Relaxed structures from a DFT study of an adlayer of CH3 on Rh(211)

They can include metastable forms and reference structures, such as a clean host or a free molecule. Learned potentials proposed many of the starting structures, and made any amorphous part.

A slab (C11H33Rh72), relaxed in rev-vdW-DF2 with the first 36 atoms held:
116
Lattice="10.4379 0 0 -2.0876 10.227 0 0 0 25" pbc="T T F"
Rh 9.394 0.852 6
Rh 7.307 2.557 6
Rh 5.219 4.261 6
Rh 3.131 5.966 6
Rh 1.044 7.67 6
Rh -1.044 9.375 6
Rh 3.479 0 6.778
Rh 1.392 1.704 6.778
Rh -0.696 3.409 6.778
Rh 7.654 5.114 6.778
Rh 5.567 6.818 6.778
Rh 3.479 8.523 6.778
Rh 5.915 0.852 7.556
Rh 3.827 2.557 7.556
Rh 1.74 4.261 7.556
Rh -0.348 5.966 7.556
Rh 8.002 7.67 7.556
Rh 5.915 9.375 7.556
Rh 0 0 8.334
Rh 8.35 1.704 8.334
Rh 6.263 3.409 8.334
Rh 4.175 5.114 8.334
Rh 2.088 6.818 8.334
Rh 0 8.523 8.334
Rh 2.436 0.852 9.112
Rh 0.348 2.557 9.112
Rh 8.698 4.261 9.112
Rh 6.611 5.966 9.112
Rh 4.523 7.67 9.112
Rh 2.436 9.375 9.112
Rh 6.959 0 9.89
Rh 4.871 1.704 9.89
Rh 2.783 3.409 9.89
Rh 0.696 5.114 9.89
Rh -1.392 6.818 9.89
Rh 6.959 8.523 9.89
Rh 9.393 0.846 10.646
Rh 5.215 4.259 10.641
Rh 3.13 5.962 10.64
Rh -1.05 9.362 10.649
Rh 7.295 2.544 10.653
Rh 1.041 7.661 10.654
Rh 1.376 1.678 11.437
Rh 9.74 3.381 11.427
Rh 7.651 5.1 11.389
Rh 5.55 6.811 11.415
Rh 3.466 8.505 11.446
Rh 1.386 10.207 11.433
Rh 5.906 0.843 12.21
Rh 3.812 2.558 12.19
Rh 1.724 4.265 12.211
Rh -0.329 5.956 12.222
Rh 8.024 7.669 12.202
Rh 5.913 9.372 12.199
Rh 8.356 1.664 12.996
Rh 4.147 5.104 12.983
Rh 2.099 6.808 12.984
Rh 0.019 8.526 12.961
Rh 8.337 10.198 13.011
Rh 6.275 3.43 13.07
Rh 8.711 4.252 13.683
Rh 6.607 5.997 13.655
Rh 2.406 0.799 13.783
Rh 0.33 2.547 13.788
Rh 4.535 7.623 13.822
Rh 2.465 9.362 13.828
Rh 4.838 1.685 14.414
Rh 6.961 0.017 14.508
Rh 2.804 3.356 14.462
Rh 6.969 8.494 14.479
Rh 0.749 5.087 14.591
Rh 8.946 6.695 14.606
C 6.864 3.7 15.063
H 1.417 7.13 15.337
H -0.126 7.862 15.347
H 7.946 3.759 15.389
H 6.578 2.738 15.518
H 9.461 1.316 15.621
H 6.345 4.516 15.585
C 1.896 0.226 15.714
C -0.368 2.215 15.717
C 4.423 6.8 15.747
C 0.39 6.893 15.674
H 0.815 0.155 15.761
H 4.942 5.835 15.824
C 2.578 9.305 15.944
H 3.362 6.641 15.97
H 0.248 9.491 15.966
H 9.479 3.04 16.129
C 3.941 2.971 16.204
H 1.853 8.539 16.23
H 3.551 9.017 16.338
H 4.36 0.029 16.392
H 2.268 0.983 16.415
H 0.488 2.04 16.368
H 4.763 2.221 16.361
C 7.117 0.665 16.498
H 4.363 3.942 16.502
C 8.316 6.058 16.517
H 4.865 7.505 16.462
C 7.438 8.913 16.454
H 7.913 1.406 16.628
C 1.239 4.58 16.592
H 7.223 6.095 16.604
H 1.539 3.546 16.748
H 8.674 5.041 16.714
H 8.466 8.632 16.695
H 7.299 9.975 16.665
H 0.325 6.786 16.761
H 6.176 1.069 16.889
H 3.171 2.648 16.917
H 2.015 5.258 16.97
H 6.736 8.307 17.048
H 0.295 4.743 17.129
H 5.265 9.981 17.063
H 8.758 6.738 17.256

A slab (C11H33Rh72), relaxed in rev-vdW-DF2 with the first 36 atoms held:
116
Lattice="10.4379 0 0 -2.0876 10.227 0 0 0 25" pbc="T T F"
Rh 9.394 0.852 6
Rh 7.307 2.557 6
Rh 5.219 4.261 6
Rh 3.131 5.966 6
Rh 1.044 7.67 6
Rh -1.044 9.375 6
Rh 3.479 0 6.778
Rh 1.392 1.704 6.778
Rh -0.696 3.409 6.778
Rh 7.654 5.114 6.778
Rh 5.567 6.818 6.778
Rh 3.479 8.523 6.778
Rh 5.915 0.852 7.556
Rh 3.827 2.557 7.556
Rh 1.74 4.261 7.556
Rh -0.348 5.966 7.556
Rh 8.002 7.67 7.556
Rh 5.915 9.375 7.556
Rh 0 0 8.334
Rh 8.35 1.704 8.334
Rh 6.263 3.409 8.334
Rh 4.175 5.114 8.334
Rh 2.088 6.818 8.334
Rh 0 8.523 8.334
Rh 2.436 0.852 9.112
Rh 0.348 2.557 9.112
Rh 8.698 4.261 9.112
Rh 6.611 5.966 9.112
Rh 4.523 7.67 9.112
Rh 2.436 9.375 9.112
Rh 6.959 0 9.89
Rh 4.871 1.704 9.89
Rh 2.783 3.409 9.89
Rh 0.696 5.114 9.89
Rh -1.392 6.818 9.89
Rh 6.959 8.523 9.89
Rh 9.389 0.851 10.642
Rh 3.127 5.959 10.644
Rh -1.053 9.373 10.647
Rh 7.302 2.553 10.652
Rh 5.211 4.25 10.652
Rh 1.027 7.659 10.652
Rh 1.367 1.7 11.418
Rh 9.727 3.398 11.444
Rh 7.64 5.1 11.438
Rh 5.548 6.796 11.436
Rh 3.473 8.493 11.427
Rh 1.38 10.219 11.381
Rh 5.939 0.845 12.227
Rh 3.849 2.561 12.2
Rh 1.731 4.263 12.199
Rh -0.372 5.961 12.214
Rh 7.983 7.674 12.187
Rh 5.918 9.354 12.207
Rh 8.366 1.708 12.973
Rh 6.279 3.42 12.97
Rh 4.156 5.095 13.014
Rh 2.082 6.78 12.989
Rh 8.321 10.212 13.001
Rh -0.001 8.544 13.079
Rh 2.429 0.897 13.654
Rh 2.416 9.378 13.666
Rh 0.356 2.521 13.823
Rh 8.713 4.251 13.842
Rh 6.571 5.943 13.778
Rh 4.474 7.649 13.796
Rh 9.003 6.807 14.399
Rh 2.795 3.391 14.475
Rh 0.685 5.13 14.507
Rh 4.853 10.213 14.478
Rh 4.763 1.583 14.63
Rh 6.965 8.535 14.62
C 0.654 8.759 15.066
H 7.693 1.95 15.412
H 1.72 9.004 15.379
H 0.538 7.763 15.512
H 6.14 2.69 15.554
H 3.064 6.532 15.645
H 0.045 9.498 15.604
C 6.665 1.702 15.729
H 4.932 5.333 15.731
C 6.014 5.375 15.692
C 3.743 7.382 15.726
H 0.756 0.722 15.821
C 0.266 1.703 15.751
H 6.424 4.397 15.931
H 9.642 1.582 15.993
C 8.751 4.176 15.953
H 3.213 8.247 16.142
H 7.975 3.459 16.225
H -1.292 7.294 16.245
C 8.246 7.983 16.248
C 5.971 9.331 16.309
H 4.884 9.664 16.311
H -0.738 3.833 16.358
C 3.289 3.806 16.444
H 8.493 5.146 16.39
H 6.406 6.117 16.398
H 4.588 7.142 16.372
C 4.139 0.931 16.537
H 0.74 2.397 16.457
C 0.82 5.651 16.541
H 3.045 0.883 16.602
H -1.778 8.939 16.599
H 4.326 3.552 16.676
H 3.125 4.865 16.653
H 1.621 6.373 16.734
H 6.61 1.433 16.79
H 6.575 10.11 16.793
H 2.485 10.176 16.77
H -0.121 6.042 16.942
H 2.608 3.183 17.045
H 7.608 7.541 17.024
H 5.88 8.457 16.966
H 1.038 4.706 17.053
H 4.513 1.659 17.266

A slab (C12H36Rh72), relaxed in rev-vdW-DF2 with the first 36 atoms held:
120
Lattice="10.4379 0 0 -2.0876 10.227 0 0 0 25" pbc="T T F"
Rh 9.394 0.852 6
Rh 7.307 2.557 6
Rh 5.219 4.261 6
Rh 3.131 5.966 6
Rh 1.044 7.67 6
Rh -1.044 9.375 6
Rh 3.479 0 6.778
Rh 1.392 1.704 6.778
Rh -0.696 3.409 6.778
Rh 7.654 5.114 6.778
Rh 5.567 6.818 6.778
Rh 3.479 8.523 6.778
Rh 5.915 0.852 7.556
Rh 3.827 2.557 7.556
Rh 1.74 4.261 7.556
Rh -0.348 5.966 7.556
Rh 8.002 7.67 7.556
Rh 5.915 9.375 7.556
Rh 0 0 8.334
Rh 8.35 1.704 8.334
Rh 6.263 3.409 8.334
Rh 4.175 5.114 8.334
Rh 2.088 6.818 8.334
Rh 0 8.523 8.334
Rh 2.436 0.852 9.112
Rh 0.348 2.557 9.112
Rh 8.698 4.261 9.112
Rh 6.611 5.966 9.112
Rh 4.523 7.67 9.112
Rh 2.436 9.375 9.112
Rh 6.959 0 9.89
Rh 4.871 1.704 9.89
Rh 2.783 3.409 9.89
Rh 0.696 5.114 9.89
Rh -1.392 6.818 9.89
Rh 6.959 8.523 9.89
Rh 9.396 0.866 10.606
Rh 5.207 4.238 10.637
Rh 3.113 5.952 10.648
Rh 1.028 7.667 10.631
Rh -1.045 9.369 10.617
Rh 7.289 2.552 10.651
Rh 1.402 1.695 11.419
Rh 9.738 3.409 11.415
Rh 7.621 5.091 11.434
Rh 5.541 6.794 11.419
Rh 3.466 8.532 11.419
Rh 1.389 10.212 11.438
Rh 3.837 2.563 12.219
Rh 1.707 4.252 12.233
Rh -0.34 5.965 12.191
Rh 7.997 7.665 12.172
Rh 5.93 9.402 12.181
Rh 5.931 0.829 12.27
Rh 10.415 -0.001 12.91
Rh 8.333 1.696 12.96
Rh -0.023 8.538 12.954
Rh 6.277 3.432 13.083
Rh 4.172 5.103 13.097
Rh 2.034 6.806 13.077
Rh 0.31 2.521 13.694
Rh 8.704 4.292 13.682
Rh 4.533 7.693 13.726
Rh 2.4 0.875 13.769
Rh 2.345 9.399 13.813
Rh 6.617 5.981 13.87
H 0.769 6.684 14.267
C 3.354 6.326 14.433
Rh 9.005 6.852 14.441
Rh 7.002 8.531 14.379
H 4.267 4.054 14.472
Rh 4.784 1.61 14.638
Rh 2.723 3.382 14.576
Rh 4.926 10.102 14.63
Rh 0.511 5.024 14.858
C 6.425 3.102 15.099
H 6.404 1.948 15.343
C 1.144 1.1 15.471
H 0.215 1.729 15.543
H 7.45 3.209 15.488
H 3.245 6.163 15.508
H 0.735 8.147 15.508
H 0.786 0.072 15.608
H 8.677 1.615 15.619
C 1.464 8.942 15.646
H 5.781 3.689 15.749
H 9.117 3.285 15.905
C 6.24 5.901 15.927
C 8.192 0.778 16.125
H 5.256 5.439 16.077
H 0.98 9.792 16.124
H 4.21 7.919 16.182
C 8.555 7.906 16.194
H 1.769 1.423 16.313
C -0.622 4.017 16.325
H 2.302 8.589 16.257
H 7.663 8.579 16.317
H 7.029 5.292 16.39
H 6.226 6.885 16.397
C 4.711 8.875 16.373
H 1.774 6.606 16.547
H -1.01 8.505 16.483
H 8.966 0.139 16.561
C 3.083 3.87 16.575
C 4.577 1.29 16.714
C 0.884 5.99 16.703
H 2.971 4.936 16.769
H 7.526 1.127 16.927
H 4.089 3.572 16.872
H 9.246 4.727 16.938
H 8.377 7.085 16.905
H 5.662 8.668 16.876
H 4.888 0.279 16.963
H 3.533 1.426 17.007
H 0.085 3.463 16.962
H 0.053 6.634 17.002
H 4.101 9.476 17.055
H 2.34 3.314 17.169
H 5.207 2.013 17.252
H 1.064 5.25 17.486

A slab (C12H36Rh72), relaxed in rev-vdW-DF2 with the first 36 atoms held:
120
Lattice="10.4379 0 0 -2.0876 10.227 0 0 0 25" pbc="T T F"
Rh 9.394 0.852 6
Rh 7.307 2.557 6
Rh 5.219 4.261 6
Rh 3.131 5.966 6
Rh 1.044 7.67 6
Rh -1.044 9.375 6
Rh 3.479 0 6.778
Rh 1.392 1.704 6.778
Rh -0.696 3.409 6.778
Rh 7.654 5.114 6.778
Rh 5.567 6.818 6.778
Rh 3.479 8.523 6.778
Rh 5.915 0.852 7.556
Rh 3.827 2.557 7.556
Rh 1.74 4.261 7.556
Rh -0.348 5.966 7.556
Rh 8.002 7.67 7.556
Rh 5.915 9.375 7.556
Rh 0 0 8.334
Rh 8.35 1.704 8.334
Rh 6.263 3.409 8.334
Rh 4.175 5.114 8.334
Rh 2.088 6.818 8.334
Rh 0 8.523 8.334
Rh 2.436 0.852 9.112
Rh 0.348 2.557 9.112
Rh 8.698 4.261 9.112
Rh 6.611 5.966 9.112
Rh 4.523 7.67 9.112
Rh 2.436 9.375 9.112
Rh 6.959 0 9.89
Rh 4.871 1.704 9.89
Rh 2.783 3.409 9.89
Rh 0.696 5.114 9.89
Rh -1.392 6.818 9.89
Rh 6.959 8.523 9.89
Rh 9.396 0.866 10.606
Rh 5.208 4.238 10.637
Rh 3.113 5.952 10.648
Rh 1.028 7.667 10.631
Rh -1.045 9.369 10.617
Rh 7.289 2.551 10.651
Rh 1.402 1.695 11.419
Rh 9.737 3.409 11.415
Rh 7.621 5.091 11.434
Rh 5.541 6.794 11.419
Rh 3.466 8.532 11.419
Rh 1.389 10.211 11.438
Rh 3.837 2.563 12.219
Rh 1.707 4.252 12.232
Rh -0.34 5.965 12.192
Rh 7.997 7.664 12.172
Rh 5.929 9.402 12.181
Rh 5.93 0.829 12.27
Rh 10.415 -0.001 12.91
Rh 8.334 1.696 12.96
Rh -0.023 8.537 12.954
Rh 6.277 3.432 13.083
Rh 4.172 5.102 13.096
Rh 2.034 6.806 13.076
Rh 0.31 2.521 13.694
Rh 8.703 4.291 13.681
Rh 4.533 7.692 13.726
Rh 2.4 0.875 13.77
Rh 2.345 9.399 13.814
Rh 6.616 5.981 13.87
H 0.765 6.686 14.265
C 3.353 6.324 14.432
Rh 9.004 6.852 14.441
Rh 7.002 8.531 14.379
H 4.267 4.051 14.47
Rh 4.784 1.61 14.638
Rh 2.721 3.381 14.575
Rh 4.925 10.101 14.631
Rh 0.511 5.025 14.854
C 6.425 3.103 15.099
H 6.405 1.949 15.341
C 1.143 1.098 15.471
H 0.21 1.721 15.54
H 7.449 3.213 15.491
H 3.245 6.163 15.507
H 0.728 8.153 15.507
H 0.791 0.068 15.607
H 8.671 1.614 15.624
C 1.461 8.944 15.647
H 5.779 3.689 15.748
H 9.123 3.276 15.897
C 6.238 5.899 15.926
C 8.187 0.776 16.129
H 5.255 5.437 16.075
H 0.981 9.796 16.125
H 4.208 7.916 16.181
C 8.55 7.906 16.193
H 1.765 1.424 16.314
C -0.621 4.011 16.318
H 2.297 8.586 16.257
H 7.658 8.58 16.317
H 7.028 5.292 16.389
H 6.223 6.884 16.396
C 4.707 8.873 16.374
H 1.768 6.608 16.544
H -1.016 8.505 16.485
H 8.961 0.137 16.565
C 3.078 3.871 16.573
C 4.576 1.292 16.714
C 0.878 5.992 16.699
H 2.964 4.937 16.767
H 7.519 1.123 16.931
H 4.084 3.574 16.872
H 9.243 4.719 16.93
H 8.37 7.085 16.904
H 5.657 8.668 16.878
H 4.887 0.282 16.965
H 3.532 1.429 17.006
H 0.087 3.461 16.956
H 0.047 6.635 16.996
H 4.094 9.472 17.054
H 2.334 3.314 17.167
H 5.205 2.017 17.251
H 1.057 5.252 17.483

A slab (C12H36Rh72), relaxed in rev-vdW-DF2 with the first 36 atoms held:
120
Lattice="10.4379 0 0 -2.0876 10.227 0 0 0 25" pbc="T T F"
Rh 9.394 0.852 6
Rh 7.307 2.557 6
Rh 5.219 4.261 6
Rh 3.131 5.966 6
Rh 1.044 7.67 6
Rh -1.044 9.375 6
Rh 3.479 0 6.778
Rh 1.392 1.704 6.778
Rh -0.696 3.409 6.778
Rh 7.654 5.114 6.778
Rh 5.567 6.818 6.778
Rh 3.479 8.523 6.778
Rh 5.915 0.852 7.556
Rh 3.827 2.557 7.556
Rh 1.74 4.261 7.556
Rh -0.348 5.966 7.556
Rh 8.002 7.67 7.556
Rh 5.915 9.375 7.556
Rh 0 0 8.334
Rh 8.35 1.704 8.334
Rh 6.263 3.409 8.334
Rh 4.175 5.114 8.334
Rh 2.088 6.818 8.334
Rh 0 8.523 8.334
Rh 2.436 0.852 9.112
Rh 0.348 2.557 9.112
Rh 8.698 4.261 9.112
Rh 6.611 5.966 9.112
Rh 4.523 7.67 9.112
Rh 2.436 9.375 9.112
Rh 6.959 0 9.89
Rh 4.871 1.704 9.89
Rh 2.783 3.409 9.89
Rh 0.696 5.114 9.89
Rh -1.392 6.818 9.89
Rh 6.959 8.523 9.89
Rh 9.393 0.861 10.615
Rh 5.213 4.239 10.64
Rh 3.123 5.955 10.64
Rh -1.049 9.363 10.628
Rh 7.286 2.547 10.66
Rh 1.024 7.652 10.681
Rh 1.389 1.699 11.4
Rh 9.732 3.407 11.411
Rh 7.627 5.09 11.444
Rh 5.556 6.793 11.414
Rh 3.478 8.53 11.392
Rh 1.367 10.217 11.41
Rh 3.831 2.552 12.209
Rh 1.718 4.282 12.221
Rh -0.344 5.968 12.228
Rh 8.007 7.667 12.191
Rh 5.913 9.384 12.201
Rh 5.927 0.831 12.256
Rh 10.402 0.002 12.917
Rh 4.191 5.052 12.943
Rh 8.335 1.693 12.967
Rh 2.087 6.785 13.032
Rh 6.265 3.417 13.12
Rh -0.009 8.548 13.109
Rh 2.355 0.916 13.741
Rh 0.324 2.559 13.684
Rh 8.69 4.284 13.688
Rh 4.513 7.667 13.686
Rh 2.424 9.403 13.681
Rh 6.547 5.967 13.852
Rh 6.955 8.522 14.397
Rh 2.754 3.428 14.49
Rh 8.941 6.824 14.468
Rh 4.71 1.557 14.623
Rh 4.921 10.119 14.684
H 2.035 6.244 14.767
Rh 0.477 5.06 14.881
C 3.2 6.703 14.913
C 6.211 3.07 15.134
C 0.728 8.685 15.083
H 3.651 5.783 15.29
C 1.043 1.094 15.416
H 6.294 1.897 15.358
H 1.823 8.874 15.364
H 0.457 0.17 15.5
H 8.88 1.553 15.474
H 0.579 7.666 15.461
H 0.328 1.936 15.608
H 8.814 3.442 15.602
H 7.138 3.263 15.688
H 5.421 3.602 15.663
H 2.978 7.375 15.75
H 0.184 9.402 15.696
C 6.105 5.858 15.897
H 5.182 5.293 16.043
C 8.271 0.868 16.067
C 9.549 4.094 16.123
H 1.769 1.187 16.232
C 8.331 7.839 16.223
H 5.963 6.844 16.348
H 7.389 8.454 16.348
H 6.933 5.338 16.396
C 2.986 3.78 16.54
H 8.921 0.187 16.627
C 4.3 1.008 16.615
H -1.288 8.476 16.577
H 3.561 8.735 16.552
C 4.532 9.234 16.572
H 7.657 1.427 16.787
H -0.31 3.404 16.76
H 2.904 4.84 16.792
H 8.994 4.794 16.759
C 0.747 5.884 16.834
H 5.302 8.498 16.832
H 2.199 10.153 16.761
H 3.342 1.424 16.927
H 3.962 3.414 16.878
H 1.648 6.507 16.863
H 8.163 6.994 16.907
H 2.192 3.226 17.065
H -0.117 6.487 17.134
H 5.09 1.442 17.246
H 4.506 10.001 17.352
H 0.865 5.057 17.542

A slab (C12H36Rh72), relaxed in rev-vdW-DF2 with the first 36 atoms held:
120
Lattice="10.4379 0 0 -2.0876 10.227 0 0 0 25" pbc="T T F"
Rh 9.394 0.852 6
Rh 7.307 2.557 6
Rh 5.219 4.261 6
Rh 3.131 5.966 6
Rh 1.044 7.67 6
Rh -1.044 9.375 6
Rh 3.479 0 6.778
Rh 1.392 1.704 6.778
Rh -0.696 3.409 6.778
Rh 7.654 5.114 6.778
Rh 5.567 6.818 6.778
Rh 3.479 8.523 6.778
Rh 5.915 0.852 7.556
Rh 3.827 2.557 7.556
Rh 1.74 4.261 7.556
Rh -0.348 5.966 7.556
Rh 8.002 7.67 7.556
Rh 5.915 9.375 7.556
Rh 0 0 8.334
Rh 8.35 1.704 8.334
Rh 6.263 3.409 8.334
Rh 4.175 5.114 8.334
Rh 2.088 6.818 8.334
Rh 0 8.523 8.334
Rh 2.436 0.852 9.112
Rh 0.348 2.557 9.112
Rh 8.698 4.261 9.112
Rh 6.611 5.966 9.112
Rh 4.523 7.67 9.112
Rh 2.436 9.375 9.112
Rh 6.959 0 9.89
Rh 4.871 1.704 9.89
Rh 2.783 3.409 9.89
Rh 0.696 5.114 9.89
Rh -1.392 6.818 9.89
Rh 6.959 8.523 9.89
Rh 9.393 0.861 10.614
Rh 5.212 4.239 10.64
Rh 3.123 5.955 10.64
Rh -1.049 9.363 10.628
Rh 7.286 2.547 10.661
Rh 1.024 7.652 10.681
Rh 1.389 1.699 11.399
Rh 9.732 3.407 11.411
Rh 7.627 5.09 11.445
Rh 5.556 6.793 11.414
Rh 3.478 8.53 11.392
Rh 1.367 10.217 11.41
Rh 3.83 2.552 12.209
Rh 1.717 4.281 12.222
Rh -0.344 5.968 12.228
Rh 8.007 7.667 12.191
Rh 5.912 9.384 12.2
Rh 5.926 0.832 12.256
Rh 10.401 0.002 12.916
Rh 4.191 5.052 12.943
Rh 8.335 1.693 12.968
Rh 2.087 6.786 13.031
Rh 6.265 3.417 13.12
Rh -0.009 8.548 13.109
Rh 2.354 0.915 13.741
Rh 0.323 2.558 13.684
Rh 8.69 4.284 13.689
Rh 4.512 7.666 13.686
Rh 2.424 9.402 13.681
Rh 6.546 5.967 13.853
Rh 6.954 8.523 14.396
Rh 2.753 3.427 14.49
Rh 8.941 6.826 14.468
Rh 4.709 1.556 14.623
Rh 4.921 10.121 14.683
H 2.035 6.247 14.767
Rh 0.478 5.062 14.877
C 3.202 6.697 14.912
C 6.2 3.076 15.136
C 0.731 8.687 15.082
H 3.65 5.773 15.284
C 1.037 1.094 15.412
H 6.287 1.904 15.362
H 1.828 8.863 15.364
H 0.456 0.167 15.498
H 8.867 1.568 15.474
H 0.574 7.668 15.46
H 0.317 1.932 15.602
H 8.795 3.456 15.591
H 7.12 3.275 15.699
H 5.403 3.607 15.655
H 0.192 9.407 15.696
H 2.985 7.366 15.753
C 6.106 5.863 15.898
H 5.182 5.3 16.048
C 8.264 0.877 16.067
C 9.538 4.102 16.111
H 1.76 1.192 16.231
C 8.334 7.843 16.223
H 5.967 6.85 16.348
H 7.394 8.461 16.347
H 6.933 5.343 16.398
C 2.981 3.774 16.542
H 3.573 8.721 16.55
H 8.922 0.2 16.623
C 4.298 1.002 16.614
H -1.283 8.478 16.576
C 4.537 9.235 16.573
H -0.328 3.405 16.745
H 8.988 4.804 16.749
H 7.647 1.428 16.791
H 2.904 4.833 16.795
C 0.747 5.881 16.831
H 5.316 8.511 16.838
H 2.208 10.148 16.759
H 3.333 1.408 16.923
H 3.953 3.402 16.882
H 1.651 6.5 16.863
H 8.164 7 16.909
H 2.182 3.224 17.065
H -0.114 6.487 17.132
H 5.08 1.445 17.248
H 4.496 10.003 17.35
H 0.86 5.052 17.539

A slab (C15H45Rh72), relaxed in rev-vdW-DF2 with the first 36 atoms held:
132
Lattice="10.4379 0 0 -2.0876 10.227 0 0 0 25" pbc="T T F"
Rh 9.394 0.852 6
Rh 7.307 2.557 6
Rh 5.219 4.261 6
Rh 3.131 5.966 6
Rh 1.044 7.67 6
Rh -1.044 9.375 6
Rh 3.479 0 6.778
Rh 1.392 1.704 6.778
Rh -0.696 3.409 6.778
Rh 7.654 5.114 6.778
Rh 5.567 6.818 6.778
Rh 3.479 8.523 6.778
Rh 5.915 0.852 7.556
Rh 3.827 2.557 7.556
Rh 1.74 4.261 7.556
Rh -0.348 5.966 7.556
Rh 8.002 7.67 7.556
Rh 5.915 9.375 7.556
Rh 0 0 8.334
Rh 8.35 1.704 8.334
Rh 6.263 3.409 8.334
Rh 4.175 5.114 8.334
Rh 2.088 6.818 8.334
Rh 0 8.523 8.334
Rh 2.436 0.852 9.112
Rh 0.348 2.557 9.112
Rh 8.698 4.261 9.112
Rh 6.611 5.966 9.112
Rh 4.523 7.67 9.112
Rh 2.436 9.375 9.112
Rh 6.959 0 9.89
Rh 4.871 1.704 9.89
Rh 2.783 3.409 9.89
Rh 0.696 5.114 9.89
Rh -1.392 6.818 9.89
Rh 6.959 8.523 9.89
Rh 5.208 4.245 10.638
Rh 3.118 5.944 10.649
Rh -1.065 9.363 10.648
Rh 9.385 0.844 10.65
Rh 7.295 2.533 10.657
Rh 1.03 7.647 10.656
Rh 1.379 1.702 11.414
Rh 9.725 3.388 11.425
Rh 7.671 5.107 11.405
Rh 5.564 6.806 11.44
Rh 3.48 8.518 11.385
Rh 1.385 10.222 11.396
Rh 5.891 0.87 12.235
Rh 3.822 2.529 12.197
Rh 1.729 4.245 12.209
Rh -0.357 5.964 12.19
Rh 7.986 7.686 12.222
Rh 5.918 9.385 12.228
Rh 6.268 3.43 12.919
Rh 2.062 6.8 12.938
Rh 0.001 0.006 12.991
Rh 4.172 5.024 12.992
Rh -0.037 8.506 13.018
Rh 8.347 1.705 13.111
Rh 2.455 0.854 13.701
Rh 8.831 4.293 13.729
Rh 4.412 7.665 13.697
Rh 2.357 9.412 13.656
Rh 0.424 2.602 13.757
Rh 6.589 5.987 13.77
H 7.32 4.606 14.632
Rh 6.77 8.609 14.627
Rh 4.694 10.099 14.578
H 2.002 6.234 14.76
H -0.743 6.762 14.825
H 4.492 3.091 14.862
C 4.046 4.099 14.86
C -0.512 7.847 14.904
H 2.937 4.046 15.002
C 2.844 6.976 15.016
C 7.87 1.859 15.112
H -1.407 8.406 15.227
H 7.211 2.704 15.336
C 6.491 6.849 15.555
H 2.361 7.767 15.6
H 0.308 8.015 15.615
H 8.845 1.952 15.657
H 4.508 4.702 15.655
H 3.475 6.36 15.671
H 7.447 1.019 15.784
Rh 2.08 2.309 15.826
H -0.055 0.885 15.931
Rh 3.965 0.568 15.969
Rh -0.462 3.648 16.011
Rh 8.166 5.612 16.131
H -0.739 10.063 16.149
H 5.583 6.716 16.166
H 0.452 6.085 16.333
H 7.356 7.093 16.344
C 0.91 0.796 16.44
H 1.786 4.894 16.394
C 4.082 9.357 16.413
H 4.36 8.301 16.515
H 2.969 9.319 16.533
C 0.761 5.109 16.716
C 6.965 9.188 16.677
H 8.836 0.023 16.813
H 6.574 3.734 16.927
H 6.097 1.636 17.021
H 8.008 8.998 16.953
H 4.754 2.82 17.067
C 5.037 1.783 17.248
H 6.31 8.608 17.339
H 4.494 9.93 17.25
C 6.845 4.682 17.396
H 0.822 8.863 17.368
H 0.77 0.812 17.53
H 5.946 5.306 17.518
H -0.935 7.277 17.678
C 1.255 9.822 17.693
H 8.319 2.623 17.814
C 2.368 2.868 17.832
H 3.031 3.746 17.829
H 0.727 5.115 17.814
C 9.355 2.981 17.859
C 8.787 6.481 17.931
H -0.414 2.15 18.111
H 2.586 0.183 18.218
H 4.851 1.529 18.302
H 1.401 3.133 18.266
H 2.817 2.066 18.42
H 7.289 4.503 18.381
H 2.104 9.634 18.365
H 7.938 6.91 18.482
H 9.445 3.773 18.614
H -1.166 5.729 18.561
